Relaxed surfaces of SiV7O20 (P-1)

Miller indices refer to the conventional cell with roughly a = 7.9 Å, b = 6.4 Å, c = 15.1 Å, alpha = 90.3°, beta = 90.3°, gamma = 90.2°. A slab's termination, or an adsorbate's site, needn't be the most stable one. Unless it was free, the lattice is the bulk crystal's, which may come from another functional.

A (100) slab with H added as an adsorbate (1 H, 80 O, 4 Si and 28 V atoms, net moment 1 μB), relaxed in r2SCAN+U with the first 28 atoms held:
113
Lattice="12.7767 0 0 0.1171 15.2117 0 0 0 23.5017" pbc="T T F"
O 4.943 11.117 5.894
O 11.33 11.113 5.897
O 4.852 3.427 5.978
O 11.24 3.424 5.98
V 4.909 12.094 7.119
V 11.297 12.093 7.119
O 0.13 12.948 7.122
O 3.262 12.866 7.1
O 6.519 12.95 7.123
O 9.651 12.866 7.1
V 4.857 4.406 7.198
V 11.246 4.405 7.199
O 0.094 5.222 7.173
O 3.233 5.226 7.178
O 6.482 5.223 7.174
O 9.621 5.224 7.178
O 5.099 1.001 7.615
O 11.488 1.004 7.617
O 4.857 8.628 7.61
O 11.244 8.63 7.614
V 1.662 5.615 7.923
V 8.052 5.614 7.924
V 1.712 13.259 7.889
V 8.101 13.26 7.889
O 1.659 7.37 8.167
O 8.05 7.369 8.169
O 1.819 14.991 8.224
O 8.208 14.992 8.224
O 4.879 3.401 8.633
O 11.232 3.434 8.642
O 4.899 11.106 8.551
O 11.292 11.107 8.553
V 5.054 1.634 9.037
V 11.459 1.672 9.021
V 4.854 9.348 8.996
V 11.239 9.35 8.999
O 8.082 12.543 9.299
O 1.668 4.98 9.375
O 8.051 4.972 9.373
O 3.05 9.466 9.449
O 9.44 9.465 9.45
O 1.696 12.623 9.357
Si 8.16 0.749 9.521
Si 1.725 0.794 9.494
O 3.156 1.584 9.539
O 9.561 1.59 9.529
O 0.454 1.78 9.458
V 1.67 8.467 9.537
V 8.061 8.465 9.54
O 0.261 9.418 9.5
O 6.652 9.413 9.489
O 6.82 1.652 9.566
O 4.836 15.2 10.036
O 11.203 0.062 10.053
O 4.816 7.647 10.084
O 11.205 7.646 10.084
O 1.708 15.112 10.85
O 1.698 7.524 10.905
O 8.088 7.524 10.911
O 8.257 15.106 10.917
O 12.571 13.433 11.37
O 6.191 13.475 11.391
O 9.844 13.562 11.411
Si 4.81 14.318 11.426
Si 11.273 14.38 11.423
O 3.468 5.717 11.549
O 9.857 5.715 11.548
O 12.641 5.746 11.486
O 6.247 5.774 11.524
V 4.838 6.723 11.464
V 11.238 6.705 11.452
O 3.486 13.386 11.47
O 4.856 2.524 11.61
O 11.297 2.559 11.637
O 4.864 10.209 11.553
O 11.21 10.202 11.594
V 1.672 13.548 11.682
V 7.935 13.519 11.925
V 1.658 5.816 11.986
V 8.05 5.82 11.997
O 1.603 11.753 12.171
O 8.112 11.74 12.314
O 1.632 4.057 12.413
O 8.012 4.057 12.404
O 4.71 0.094 12.722
O 11.2 0.123 12.741
O 11.269 7.819 12.819
O 4.82 7.854 12.818
V 4.827 1.827 13.031
V 4.843 9.611 13.018
V 11.244 9.572 13.046
V 11.247 1.858 13.055
O 1.619 14.138 13.281
O 7.888 14.155 13.346
O 1.64 6.526 13.376
O 8.053 6.521 13.393
V 1.641 10.861 13.631
O 3.251 10.054 13.732
O 0.034 2.202 13.848
O 3.281 2.248 13.819
O 6.416 2.152 13.782
O 9.667 2.241 13.799
V 1.648 3.047 13.833
V 8.022 3.015 13.802
O 9.69 9.944 13.813
O 6.405 9.997 13.767
O 12.835 10.01 13.763
V 8.062 10.776 13.756
H 1.626 13.461 14.032
O 1.635 12.025 14.735
O 8.062 11.764 14.971
O 7.99 3.949 15.06
O 1.644 4.004 15.074

A (100) slab with H added as an adsorbate (1 H, 80 O, 4 Si and 28 V atoms, net moment 1 μB), relaxed in r2SCAN+U with the first 28 atoms held:
113
Lattice="12.7767 0 0 0.1171 15.2117 0 0 0 23.5017" pbc="T T F"
O 4.943 11.117 5.894
O 11.33 11.113 5.897
O 4.852 3.427 5.978
O 11.24 3.424 5.98
V 4.909 12.094 7.119
V 11.297 12.093 7.119
O 0.13 12.948 7.122
O 3.262 12.866 7.1
O 6.519 12.95 7.123
O 9.651 12.866 7.1
V 4.857 4.406 7.198
V 11.246 4.405 7.199
O 0.094 5.222 7.173
O 3.233 5.226 7.178
O 6.482 5.223 7.174
O 9.621 5.224 7.178
O 5.099 1.001 7.615
O 11.488 1.004 7.617
O 4.857 8.628 7.61
O 11.244 8.63 7.614
V 1.662 5.615 7.923
V 8.052 5.614 7.924
V 1.712 13.259 7.889
V 8.101 13.26 7.889
O 1.659 7.37 8.167
O 8.05 7.369 8.169
O 1.819 14.991 8.224
O 8.208 14.992 8.224
O 4.868 3.4 8.635
O 11.254 3.431 8.645
O 4.899 11.114 8.561
O 11.289 11.108 8.557
V 5.052 1.637 9.035
V 11.472 1.672 9.023
V 4.839 9.352 8.99
V 11.225 9.354 8.997
O 8.081 12.538 9.294
O 1.697 12.56 9.314
O 1.67 4.978 9.372
O 8.046 4.974 9.372
O 3.035 9.499 9.442
O 9.409 9.492 9.416
Si 1.728 0.727 9.544
Si 8.152 0.76 9.511
O 3.136 1.603 9.544
O 9.551 1.61 9.522
O 0.444 1.713 9.515
V 1.666 8.479 9.531
V 8.048 8.477 9.535
O 0.245 9.411 9.505
O 6.617 9.407 9.536
O 6.812 1.661 9.565
O 4.657 0.028 10.048
O 11.141 0.11 10.096
O 4.753 7.674 10.081
O 11.151 7.678 10.1
O 1.706 7.549 10.907
O 8.117 7.55 10.912
O 1.821 15.063 10.888
O 8.233 15.158 10.938
O 6.211 13.548 11.411
Si 4.845 14.397 11.443
O 12.624 5.804 11.488
V 11.203 6.738 11.472
V 4.803 6.797 11.492
H 3.855 12.357 11.478
O 12.458 13.51 11.496
O 9.779 13.619 11.461
Si 11.168 14.478 11.497
O 4.81 2.599 11.644
O 9.835 5.725 11.582
O 3.452 5.769 11.623
O 6.229 5.876 11.556
O 11.164 10.235 11.627
O 3.605 13.295 11.555
O 11.211 2.673 11.698
O 4.732 10.49 11.711
V 1.451 13.613 11.91
V 1.631 5.876 12.022
V 8.034 5.881 12.033
V 7.93 13.566 12.002
O 1.643 11.807 12.322
O 8.064 11.801 12.399
O 1.589 4.118 12.451
O 7.941 4.123 12.45
O 4.639 0.155 12.73
O 11.082 0.235 12.793
O 11.224 7.842 12.837
O 4.788 7.977 12.796
V 4.767 1.894 13.06
V 11.168 1.97 13.113
V 11.196 9.601 13.077
V 4.783 9.719 13.111
O 1.491 14.259 13.327
O 1.587 6.597 13.406
O 8.054 6.596 13.421
O 7.871 14.237 13.408
O 6.348 2.207 13.822
O 12.759 10.027 13.807
V 8.025 10.821 13.839
V 1.596 10.878 13.785
O 3.229 2.311 13.851
O 12.745 2.289 13.888
O 9.601 2.357 13.879
V 1.592 3.111 13.872
V 7.942 3.097 13.86
O 9.632 9.969 13.85
O 3.245 10.068 13.902
O 6.362 10.06 13.853
O 1.551 11.892 14.976
O 7.878 4.043 15.106
O 1.6 4.073 15.109
O 8.054 11.8 15.06

A (100) slab with H added as an adsorbate (1 H, 80 O, 4 Si and 28 V atoms, net moment 1 μB), relaxed in r2SCAN+U with the first 28 atoms held:
113
Lattice="12.7767 0 0 0.1171 15.2117 0 0 0 23.5017" pbc="T T F"
O 4.943 11.117 5.894
O 11.33 11.113 5.897
O 4.852 3.427 5.978
O 11.24 3.424 5.98
V 4.909 12.094 7.119
V 11.297 12.093 7.119
O 0.13 12.948 7.122
O 3.262 12.866 7.1
O 6.519 12.95 7.123
O 9.651 12.866 7.1
V 4.857 4.406 7.198
V 11.246 4.405 7.199
O 0.094 5.222 7.173
O 3.233 5.226 7.178
O 6.482 5.223 7.174
O 9.621 5.224 7.178
O 5.099 1.001 7.615
O 11.488 1.004 7.617
O 4.857 8.628 7.61
O 11.244 8.63 7.614
V 1.662 5.615 7.923
V 8.052 5.614 7.924
V 1.712 13.259 7.889
V 8.101 13.26 7.889
O 1.659 7.37 8.167
O 8.05 7.369 8.169
O 1.819 14.991 8.224
O 8.208 14.992 8.224
O 4.85 3.395 8.636
O 11.222 3.432 8.644
O 4.902 11.107 8.554
O 11.294 11.119 8.566
V 5.038 1.636 9.038
V 11.498 1.678 9.019
V 4.866 9.352 8.994
V 11.253 9.353 8.994
O 8.084 12.535 9.292
O 1.688 12.557 9.312
O 0.471 1.781 9.441
O 1.665 4.981 9.374
O 8.058 4.971 9.371
Si 1.703 0.733 9.54
Si 8.136 0.757 9.511
O 9.554 1.6 9.547
O 6.82 1.683 9.548
V 1.673 8.48 9.53
V 8.071 8.48 9.532
O 6.68 9.445 9.457
O 0.274 9.451 9.495
O 3.064 9.461 9.453
O 9.468 9.468 9.483
O 3.148 1.538 9.598
O 4.746 0.035 10.093
O 11.184 0.093 10.064
O 4.868 7.678 10.099
O 11.253 7.678 10.083
O 1.695 7.548 10.905
O 8.064 7.554 10.913
O 1.593 15.067 10.866
O 8.215 15.161 10.94
H 12.167 12.397 11.344
O 6.225 13.519 11.447
O 9.773 13.639 11.433
Si 11.177 14.456 11.442
O 3.482 5.761 11.539
V 4.866 6.75 11.48
V 11.268 6.781 11.484
O 12.396 13.333 11.483
Si 4.884 14.415 11.512
O 11.334 2.617 11.65
O 6.266 5.784 11.555
O 9.874 5.815 11.59
O 12.653 5.796 11.551
O 4.906 10.237 11.589
O 3.579 13.48 11.628
O 4.923 2.637 11.657
O 11.319 10.46 11.73
V 1.823 13.622 11.938
V 1.682 5.866 12.012
V 8.062 5.891 12.037
V 7.937 13.551 12.017
O 1.566 11.818 12.327
O 1.664 4.108 12.438
O 8.12 11.794 12.41
O 8.079 4.13 12.451
O 11.246 0.172 12.746
O 4.837 0.215 12.78
O 4.848 7.867 12.835
O 11.301 7.941 12.802
V 4.9 1.947 13.082
V 11.299 1.918 13.069
V 4.877 9.63 13.052
V 11.291 9.682 13.125
O 1.696 14.286 13.344
O 1.694 6.583 13.399
O 8.042 6.608 13.424
O 7.898 14.228 13.42
O 9.734 2.301 13.828
O 6.447 10.003 13.816
O 3.313 10.063 13.773
V 8.079 10.806 13.847
V 1.678 10.881 13.78
O 0.077 2.254 13.862
O 3.338 2.338 13.855
O 6.477 2.28 13.853
V 1.693 3.105 13.861
V 8.097 3.104 13.858
O 9.72 10.005 13.886
O 12.829 10.035 13.914
O 1.723 11.886 14.979
O 8.101 4.048 15.108
O 1.67 4.069 15.096
O 8.054 11.781 15.071

A (100) slab (80 O, 4 Si and 28 V atoms), relaxed in r2SCAN+U with the first 28 atoms held:
112
Lattice="12.7767 0 0 0.1171 15.2117 0 0 0 23.5017" pbc="T T F"
O 4.943 11.117 5.894
O 11.33 11.113 5.897
O 4.852 3.427 5.978
O 11.24 3.424 5.98
V 4.909 12.094 7.119
V 11.297 12.093 7.119
O 0.13 12.948 7.122
O 3.262 12.866 7.1
O 6.519 12.95 7.123
O 9.651 12.866 7.1
V 4.857 4.406 7.198
V 11.246 4.405 7.199
O 0.094 5.222 7.173
O 3.233 5.226 7.178
O 6.482 5.223 7.174
O 9.621 5.224 7.178
O 5.099 1.001 7.615
O 11.488 1.004 7.617
O 4.857 8.628 7.61
O 11.244 8.63 7.614
V 1.662 5.615 7.923
V 8.052 5.614 7.924
V 1.712 13.259 7.889
V 8.101 13.26 7.889
O 1.659 7.37 8.167
O 8.05 7.369 8.169
O 1.819 14.991 8.224
O 8.208 14.992 8.224
O 4.868 3.418 8.642
O 11.258 3.419 8.645
O 4.902 11.107 8.553
O 11.29 11.108 8.556
V 5.062 1.661 9.025
V 11.452 1.662 9.027
V 4.846 9.352 8.994
V 11.234 9.353 8.998
O 1.679 12.547 9.3
O 8.068 12.549 9.301
O 1.664 4.97 9.369
O 8.053 4.97 9.371
O 3.04 9.483 9.436
O 9.428 9.483 9.44
Si 1.748 0.745 9.521
Si 8.137 0.748 9.52
O 3.153 1.596 9.541
O 9.542 1.598 9.541
O 0.435 1.686 9.549
O 6.823 1.688 9.545
V 1.668 8.476 9.534
V 8.056 8.476 9.535
O 0.251 9.414 9.503
O 6.639 9.413 9.502
O 4.711 0.096 10.085
O 11.099 0.097 10.088
O 4.786 7.663 10.093
O 11.174 7.664 10.096
O 1.707 7.54 10.906
O 8.093 7.538 10.906
O 1.791 15.115 10.925
O 8.175 15.121 10.926
O 6.243 5.785 11.493
O 12.632 5.789 11.498
V 4.827 6.727 11.465
V 11.215 6.728 11.468
O 6.064 13.527 11.464
O 12.451 13.528 11.465
O 3.346 13.613 11.465
O 9.733 13.618 11.469
Si 4.749 14.466 11.49
Si 11.137 14.468 11.492
O 3.453 5.724 11.567
O 9.841 5.724 11.567
O 4.834 10.232 11.626
O 11.222 10.233 11.628
O 4.819 2.664 11.713
O 11.206 2.668 11.714
V 1.647 5.854 12.008
V 8.034 5.851 12.006
V 1.435 13.55 11.984
V 7.824 13.551 11.983
O 1.628 11.792 12.36
O 8.017 11.792 12.361
O 1.593 4.099 12.451
O 7.981 4.096 12.45
O 4.674 0.219 12.788
O 11.064 0.223 12.79
O 4.842 7.835 12.831
O 11.225 7.835 12.833
V 4.784 1.952 13.124
V 11.173 1.955 13.126
V 4.835 9.59 13.073
V 11.223 9.591 13.075
O 1.636 6.579 13.39
O 8.021 6.575 13.389
O 1.401 14.206 13.396
O 7.788 14.207 13.395
O 3.265 9.979 13.818
O 6.403 9.984 13.824
O 9.653 9.981 13.821
O 12.792 9.983 13.825
V 1.641 10.799 13.801
V 8.029 10.801 13.802
O 3.234 2.346 13.912
O 6.366 2.258 13.891
O 9.623 2.347 13.915
O 12.755 2.263 13.893
V 1.588 3.119 13.891
V 7.975 3.116 13.89
O 1.649 11.775 15.024
O 8.034 11.777 15.025
O 1.555 4.103 15.11
O 7.94 4.101 15.109
